Relaxed surfaces of PtGaSi (P4/nmm)

Miller indices refer to the conventional cell with roughly a = 4.1 Å, c = 5.9 Å. A slab's termination, or an adsorbate's site, needn't be the most stable one. Unless it was free, the lattice is the bulk crystal's, which may come from another functional.

A (100) slab (4 Ga, 4 Pt and 4 Si atoms), relaxed in RPBE:
12
Lattice="4.1939 0 0 0 5.9692 0 0 0 20.5109" pbc="T T F"
Ga 3.145 0.058 7.041
Si 3.145 2.953 7.061
Pt 1.048 4.307 7.142
Si 1.048 2.997 9.134
Ga 1.048 0.038 9.181
Pt 3.145 1.714 9.261
Pt 1.048 4.255 11.249
Ga 3.145 5.931 11.33
Si 3.145 2.972 11.376
Pt 3.145 1.663 13.369
Si 1.048 3.016 13.449
Ga 1.048 5.911 13.47

A (100) slab with H added as an adsorbate (8 Ga, 1 H, 8 Pt and 8 Si atoms), relaxed in RPBE with the first 12 atoms held:
25
Lattice="4.1939 5.9692 0 -4.1939 5.9692 0 0 0 20.5109" pbc="T T F"
Si -1.048 2.953 5.811
Ga -1.048 6.027 5.791
Ga 3.145 6.027 5.791
Si -1.048 8.922 5.811
Pt 1.048 4.307 5.892
Pt 1.048 10.276 5.892
Si 1.048 2.997 7.884
Ga -3.145 6.007 7.931
Ga 1.048 6.007 7.931
Si 1.048 8.966 7.884
Pt -1.048 1.714 8.011
Pt -1.048 7.684 8.011
Pt 1.048 4.232 10.047
Ga -1.077 5.895 10.008
Ga 3.174 5.895 10.008
Pt 1.048 10.215 9.999
Si -1.062 2.994 10.127
Si -1.034 8.963 10.127
Ga 1.048 6.057 11.939
Pt -1.041 1.608 12.058
Pt -1.056 7.577 12.058
Si 1.048 2.887 12.165
Ga -3.145 5.873 12.195
Si 1.048 8.965 12.265
H 1.048 3.816 13.376

A (100) slab with H added as an adsorbate (8 Ga, 1 H, 8 Pt and 8 Si atoms), relaxed in RPBE with the first 12 atoms held:
25
Lattice="4.1939 5.9692 0 -4.1939 5.9692 0 0 0 20.5109" pbc="T T F"
Si -1.048 2.953 5.811
Ga -1.048 6.027 5.791
Ga 3.145 6.027 5.791
Si -1.048 8.922 5.811
Pt 1.048 4.307 5.892
Pt 1.048 10.276 5.892
Si 1.048 2.997 7.884
Ga -3.145 6.007 7.931
Ga 1.048 6.007 7.931
Si 1.048 8.966 7.884
Pt -1.048 1.714 8.011
Pt -1.048 7.684 8.011
Ga -1.052 5.876 10.018
Ga 3.158 5.891 9.987
Pt 1.059 10.226 9.986
Si -1.054 2.948 10.145
Pt 1.078 4.191 10.052
Si -1.006 8.866 10.189
Pt -1.065 1.549 12.091
Si 1.011 8.881 12.127
Si 1.051 2.86 12.178
Ga 1.114 5.82 12.166
Pt -1 7.449 12.166
Ga -3.453 5.613 12.442
H -1.799 6.203 13.097

A (100) slab (8 Ga, 8 Pt and 8 Si atoms), relaxed in RPBE with the first 12 atoms held:
24
Lattice="4.1939 5.9692 0 -4.1939 5.9692 0 0 0 20.5109" pbc="T T F"
Si -1.048 2.953 5.811
Ga -1.048 6.027 5.791
Ga 3.145 6.027 5.791
Si -1.048 8.922 5.811
Pt 1.048 4.307 5.892
Pt 1.048 10.276 5.892
Si 1.048 2.997 7.884
Ga -3.145 6.007 7.931
Ga 1.048 6.007 7.931
Si 1.048 8.966 7.884
Pt -1.048 1.714 8.011
Pt -1.048 7.684 8.011
Ga -1.071 5.914 10.045
Ga 3.168 5.914 10.045
Pt 1.048 10.212 9.998
Si -1.061 2.967 10.121
Pt 1.048 4.233 10.06
Si -1.036 8.936 10.121
Pt -1.061 1.634 12.112
Si 1.048 2.869 12.144
Ga 1.048 5.984 12.085
Pt -1.036 7.604 12.112
Ga -3.145 5.882 12.231
Si 1.048 8.991 12.218

A (100) slab with CO added as an adsorbate (1 C, 8 Ga, 1 O, 8 Pt and 8 Si atoms), relaxed in RPBE with the first 12 atoms held:
26
Lattice="4.1939 5.9692 0 -4.1939 5.9692 0 0 0 20.5109" pbc="T T F"
Si -1.048 2.953 5.811
Ga -1.048 6.027 5.791
Ga 3.145 6.027 5.791
Si -1.048 8.922 5.811
Pt 1.048 4.307 5.892
Pt 1.048 10.276 5.892
Si 1.048 2.997 7.884
Ga -3.145 6.007 7.931
Ga 1.048 6.007 7.931
Si 1.048 8.966 7.884
Pt -1.048 1.714 8.011
Pt -1.048 7.684 8.011
Pt 1.075 4.216 9.996
Ga 3.146 5.902 10.006
Pt 1.022 10.185 9.996
Si -1.048 2.969 10.124
Ga -1.048 5.925 10.07
Si -1.049 8.801 10.289
Pt -1.048 1.627 12.093
Si 1.027 3.017 12.208
Ga -3.266 5.824 12.207
Ga 1.169 5.824 12.207
Si 1.07 8.986 12.208
Pt -1.049 7.551 12.419
C -1.047 7.028 14.289
O -1.044 6.809 15.426

A (100) slab with CO added as an adsorbate (1 C, 8 Ga, 1 O, 8 Pt and 8 Si atoms), relaxed in RPBE with the first 12 atoms held:
26
Lattice="4.1939 5.9692 0 -4.1939 5.9692 0 0 0 20.5109" pbc="T T F"
Si -1.048 2.953 5.811
Ga -1.048 6.027 5.791
Ga 3.145 6.027 5.791
Si -1.048 8.922 5.811
Pt 1.048 4.307 5.892
Pt 1.048 10.276 5.892
Si 1.048 2.997 7.884
Ga -3.145 6.007 7.931
Ga 1.048 6.007 7.931
Si 1.048 8.966 7.884
Pt -1.048 1.714 8.011
Pt -1.048 7.684 8.011
Pt 1.05 4.248 10.046
Pt 1.05 10.253 9.974
Si -1.07 3.021 10.086
Ga -1.038 5.936 10.056
Ga 3.138 5.936 10.055
Si -1.024 8.991 10.086
Pt -1.066 1.692 12.058
Ga 1.051 6.016 12.101
Pt -1.025 7.663 12.058
Si 1.051 2.9 12.152
Ga -3.143 5.92 12.175
Si 1.052 9.041 12.222
C 1.043 4.32 13.576
O 1.031 4.357 14.758
